Relaxed structures: P63/mmc Mg(0001) on P6/mmm LaCu2(0001)

13 cells of Mg(0001) on 7 of LaCu2(0001), with [2-750] along [5-4-10]; the film is strained by +0.0% and +0.0% in the plane and +0.1% along its normal. The learned potential PET-MAD placed the film on the substrate, for up to three pairs of terminations. DFT then relaxed up to 6 Å on each side of the interface, with the rest of the substrate held and the rest of the film rigid, and the same atoms of each slab alone.

The interface (Cu42La21Mg65), relaxed in r2SCAN+rVV10:
128
Lattice="-2.1417 11.1284 0 -8.5666 -7.4189 0 0 0 35.84" pbc="T T F"
La -6.423 -3.715 7.09
La -8.565 -0.006 7.09
La -4.281 -0.006 7.09
La -6.423 3.703 7.09
La -2.14 3.703 7.09
La -4.281 7.413 7.09
La -2.14 11.122 7.09
Cu -8.564 -4.95 8.726
Cu -8.562 -2.477 8.723
Cu -4.279 -2.477 8.723
Cu -6.423 -1.24 8.726
Cu -2.139 -1.24 8.726
Cu -6.421 1.233 8.723
Cu -2.138 1.233 8.723
Cu -8.564 2.469 8.726
Cu -4.281 2.469 8.726
Cu -8.562 4.942 8.723
Cu -4.279 4.942 8.723
Cu -6.423 6.179 8.726
Cu -2.139 6.179 8.726
Cu -2.138 8.652 8.723
La -6.432 -3.716 10.682
La -8.573 -0.006 10.682
La -4.29 -0.006 10.682
La -0.007 -0.006 10.682
La -6.432 3.703 10.682
La -2.148 3.703 10.682
La -4.29 7.413 10.682
Cu -4.292 -2.497 12.532
Cu -6.445 -1.245 12.548
Cu -8.575 2.468 12.527
Cu -8.57 4.949 12.527
Cu -2.143 6.2 12.537
Cu -8.553 -4.938 12.578
Cu -8.556 -2.463 12.553
Cu -2.144 -1.242 12.588
Cu -6.451 1.231 12.581
Cu -2.144 1.234 12.637
Cu -4.295 2.475 12.645
Cu -4.293 4.943 12.591
Cu -6.43 6.182 12.588
Cu -2.148 8.648 12.588
La -4.377 -0.089 14.421
La -2.055 3.803 14.421
La -10.634 3.697 14.468
La -6.513 3.738 14.494
La -4.293 7.411 14.516
La -6.385 -3.703 14.59
La -8.601 0.008 14.588
Cu -4.207 2.484 16.124
Cu -2.212 1.236 16.155
Cu -6.253 6.119 16.231
Cu -2.351 8.725 16.247
Cu -8.646 -5.079 16.259
Cu -2.282 -1.146 16.268
Cu -6.35 1.404 16.27
Cu -4.142 4.873 16.291
Cu -8.471 -2.648 16.443
Cu -6.514 -1.055 16.429
Cu -4.388 -2.483 16.525
Cu -2.017 6.217 16.516
Cu -8.639 2.391 16.558
Cu -8.548 5.008 16.561
Mg -4.184 0.397 17.889
Mg -2.244 3.334 17.898
Mg -0.696 0.194 18.021
Mg -5.58 3.483 18.112
Mg -7.699 -4.527 18.528
Mg -2.699 -2.277 18.535
Mg -7.293 0.771 18.498
Mg -3.701 6.101 18.506
Mg -6.818 6.338 18.625
Mg -1.693 8.508 18.616
Mg -5.951 -2.071 18.661
Mg -9.065 -1.656 18.673
Mg -8.496 3.682 18.775
Mg -2.44 1.345 20.689
Mg -5.553 1.647 20.92
Mg -3.763 4.169 20.923
Mg -4.256 -1.171 21.048
Mg -3.248 9.673 21.037
Mg -7.913 -6.349 21.088
Mg -9.245 -3.532 21.056
Mg -7.401 -0.927 21.134
Mg -6.842 4.484 21.123
Mg -1.996 6.768 21.127
Mg -5.099 7.087 21.112
Mg -6.108 -3.803 21.159
Mg -8.682 1.89 21.153
Mg -7.714 -4.545 23.645
Mg -2.772 -2.263 23.645
Mg -5.902 -1.977 23.645
Mg -9.032 -1.692 23.645
Mg -0.96 0.305 23.645
Mg -4.09 0.591 23.645
Mg -7.22 0.876 23.645
Mg -2.278 3.159 23.645
Mg -5.408 3.444 23.645
Mg -8.538 3.73 23.645
Mg -3.596 6.012 23.645
Mg -6.726 6.298 23.645
Mg -1.784 8.581 23.645
Mg -7.878 -6.353 26.242
Mg -6.065 -3.785 26.242
Mg -9.195 -3.5 26.242
Mg -4.253 -1.217 26.242
Mg -7.383 -0.932 26.242
Mg -2.441 1.351 26.242
Mg -5.571 1.636 26.242
Mg -8.701 1.922 26.242
Mg -3.759 4.204 26.242
Mg -6.889 4.49 26.242
Mg -1.947 6.772 26.242
Mg -5.077 7.058 26.242
Mg -3.265 9.626 26.242
Mg -7.714 -4.545 28.858
Mg -2.771 -2.262 28.858
Mg -5.901 -1.977 28.858
Mg -9.032 -1.691 28.858
Mg -0.959 0.306 28.858
Mg -4.089 0.591 28.858
Mg -7.219 0.877 28.858
Mg -2.277 3.159 28.858
Mg -5.407 3.445 28.858
Mg -8.537 3.73 28.858
Mg -3.595 6.013 28.858
Mg -6.725 6.298 28.858
Mg -1.783 8.581 28.858

The strained slab of P63/mmc Mg(0001) alone (Mg65), relaxed in r2SCAN+rVV10:
65
Lattice="-2.1417 11.1284 0 -8.5666 -7.4189 0 0 0 24" pbc="T T F"
Mg -7.714 -4.552 6.793
Mg -2.77 -2.266 6.796
Mg -5.902 -1.981 6.793
Mg -9.033 -1.699 6.789
Mg -0.961 0.3 6.792
Mg -4.094 0.587 6.789
Mg -7.223 0.872 6.788
Mg -2.277 3.153 6.793
Mg -5.408 3.439 6.791
Mg -8.539 3.724 6.794
Mg -3.597 6.008 6.796
Mg -6.725 6.293 6.789
Mg -1.784 8.574 6.79
Mg -7.88 -6.355 9.406
Mg -6.064 -3.79 9.406
Mg -9.197 -3.503 9.408
Mg -4.251 -1.223 9.409
Mg -7.383 -0.937 9.406
Mg -2.442 1.346 9.406
Mg -5.573 1.632 9.404
Mg -8.7 1.918 9.409
Mg -3.758 4.2 9.408
Mg -6.889 4.486 9.407
Mg -1.945 6.767 9.406
Mg -5.076 7.053 9.408
Mg -3.261 9.62 9.409
Mg -7.716 -4.552 11.998
Mg -2.773 -2.269 11.998
Mg -5.903 -1.984 11.998
Mg -9.034 -1.698 11.998
Mg -0.961 0.299 11.998
Mg -4.091 0.584 11.998
Mg -7.221 0.87 11.998
Mg -2.279 3.152 11.998
Mg -5.409 3.438 11.998
Mg -8.539 3.723 11.998
Mg -3.597 6.006 11.998
Mg -6.727 6.291 11.998
Mg -1.785 8.574 11.998
Mg -7.879 -6.36 14.595
Mg -6.067 -3.792 14.595
Mg -9.197 -3.506 14.595
Mg -4.254 -1.224 14.595
Mg -7.385 -0.938 14.595
Mg -2.442 1.344 14.595
Mg -5.572 1.63 14.595
Mg -8.703 1.915 14.595
Mg -3.76 4.198 14.595
Mg -6.89 4.483 14.595
Mg -1.948 6.766 14.595
Mg -5.078 7.051 14.595
Mg -3.266 9.619 14.595
Mg -7.715 -4.551 17.212
Mg -2.773 -2.268 17.212
Mg -5.903 -1.983 17.212
Mg -9.033 -1.698 17.212
Mg -0.96 0.3 17.212
Mg -4.091 0.585 17.212
Mg -7.221 0.87 17.212
Mg -2.278 3.153 17.212
Mg -5.409 3.438 17.212
Mg -8.539 3.724 17.212
Mg -3.596 6.006 17.212
Mg -6.726 6.292 17.212
Mg -1.784 8.575 17.212

The interface (Cu42La21Mg65), relaxed in r2SCAN+rVV10:
128
Lattice="-2.1417 11.1284 0 -8.5666 -7.4189 0 0 0 35.84" pbc="T T F"
Cu -8.562 -4.938 6.617
Cu -8.561 -2.464 6.619
Cu -4.278 -2.464 6.619
Cu -6.42 -1.229 6.617
Cu -2.137 -1.228 6.617
Cu -6.419 1.245 6.619
Cu -2.136 1.245 6.619
Cu -8.562 2.481 6.617
Cu -4.278 2.481 6.617
Cu -8.561 4.955 6.619
Cu -4.278 4.955 6.619
Cu -6.42 6.19 6.617
Cu -2.137 6.19 6.617
Cu -2.136 8.664 6.619
La -8.561 -7.414 8.376
La -6.419 -3.704 8.376
La -8.56 0.005 8.376
La -4.277 0.005 8.376
La -6.419 3.714 8.376
La -2.136 3.714 8.376
La -4.277 7.424 8.376
Cu -8.568 -4.943 10.301
Cu -8.566 -2.47 10.299
Cu -4.282 -2.47 10.299
Cu -6.426 -1.233 10.301
Cu -2.143 -1.233 10.301
Cu -6.424 1.24 10.299
Cu -2.141 1.24 10.299
Cu -8.568 2.476 10.301
Cu -4.284 2.476 10.301
Cu -8.566 4.949 10.299
Cu -4.282 4.949 10.299
Cu -6.426 6.186 10.301
Cu -2.143 6.186 10.301
Cu -2.141 8.659 10.299
La -6.428 -3.693 12.207
La -8.559 0.001 12.196
La -4.29 -0.011 12.213
La -0.008 0.002 12.181
La -6.429 3.709 12.188
La -2.143 3.706 12.186
La -4.295 7.417 12.19
Cu -8.571 -4.928 14.127
Cu -2.156 -1.249 14.143
Cu -2.157 1.234 14.128
Cu -8.562 2.478 14.106
Cu -4.288 2.462 14.124
Cu -8.575 4.973 14.105
Cu -4.297 4.951 14.107
Cu -6.437 6.196 14.13
Cu -2.144 6.185 14.1
Cu -2.149 8.659 14.096
Cu -8.568 -2.451 14.15
Cu -4.299 -2.464 14.176
Cu -6.422 -1.229 14.185
Cu -6.423 1.24 14.152
La -8.56 -7.407 15.842
La -8.596 0.035 15.921
La -6.436 3.734 15.886
La -2.168 3.716 15.879
La -4.272 7.397 15.911
La -6.444 -3.697 15.975
La -4.274 0.011 15.991
Mg -8.902 2.627 18.736
Mg -8.143 -5.563 18.81
Mg -4.053 4.907 18.786
Mg -9.371 -2.694 18.899
Mg -1.458 -0.86 18.85
Mg -2.673 1.983 18.886
Mg -5.758 2.258 18.931
Mg -7.209 5.258 18.908
Mg -2.198 7.504 18.852
Mg -7.535 -0.208 19.104
Mg -5.449 7.767 19.06
Mg -6.332 -3.011 19.23
Mg -4.504 -0.569 19.257
Mg -10.437 3.698 21.423
Mg -9.146 0.86 21.517
Mg -1.04 2.856 21.503
Mg -4.167 3.124 21.523
Mg -7.308 3.392 21.48
Mg -2.392 5.694 21.51
Mg -3.699 8.546 21.533
Mg -6.496 -4.903 21.576
Mg -7.833 -1.996 21.638
Mg -2.824 0.29 21.593
Mg -5.991 0.576 21.642
Mg -5.51 5.941 21.551
Mg -4.674 -2.322 21.689
Mg -8.141 -5.621 24.146
Mg -6.329 -3.053 24.146
Mg -9.459 -2.767 24.146
Mg -1.387 -0.77 24.146
Mg -4.517 -0.485 24.146
Mg -7.647 -0.199 24.146
Mg -2.704 2.084 24.146
Mg -5.835 2.369 24.146
Mg -8.965 2.654 24.146
Mg -4.022 4.937 24.146
Mg -7.153 5.222 24.146
Mg -2.21 7.505 24.146
Mg -5.34 7.79 24.146
Mg -6.492 -4.861 26.743
Mg -4.68 -2.292 26.743
Mg -7.81 -2.007 26.743
Mg -2.868 0.276 26.743
Mg -5.998 0.561 26.743
Mg -9.128 0.846 26.743
Mg -1.056 2.844 26.743
Mg -4.186 3.129 26.743
Mg -7.316 3.414 26.743
Mg -10.446 3.7 26.743
Mg -2.373 5.697 26.743
Mg -5.504 5.982 26.743
Mg -3.691 8.55 26.743
Mg -8.14 -5.62 29.36
Mg -6.328 -3.052 29.36
Mg -9.458 -2.767 29.36
Mg -1.386 -0.769 29.36
Mg -4.516 -0.484 29.36
Mg -7.646 -0.199 29.36
Mg -2.704 2.084 29.36
Mg -5.834 2.369 29.36
Mg -8.964 2.655 29.36
Mg -4.022 4.938 29.36
Mg -7.152 5.223 29.36
Mg -2.209 7.506 29.36
Mg -5.34 7.791 29.36
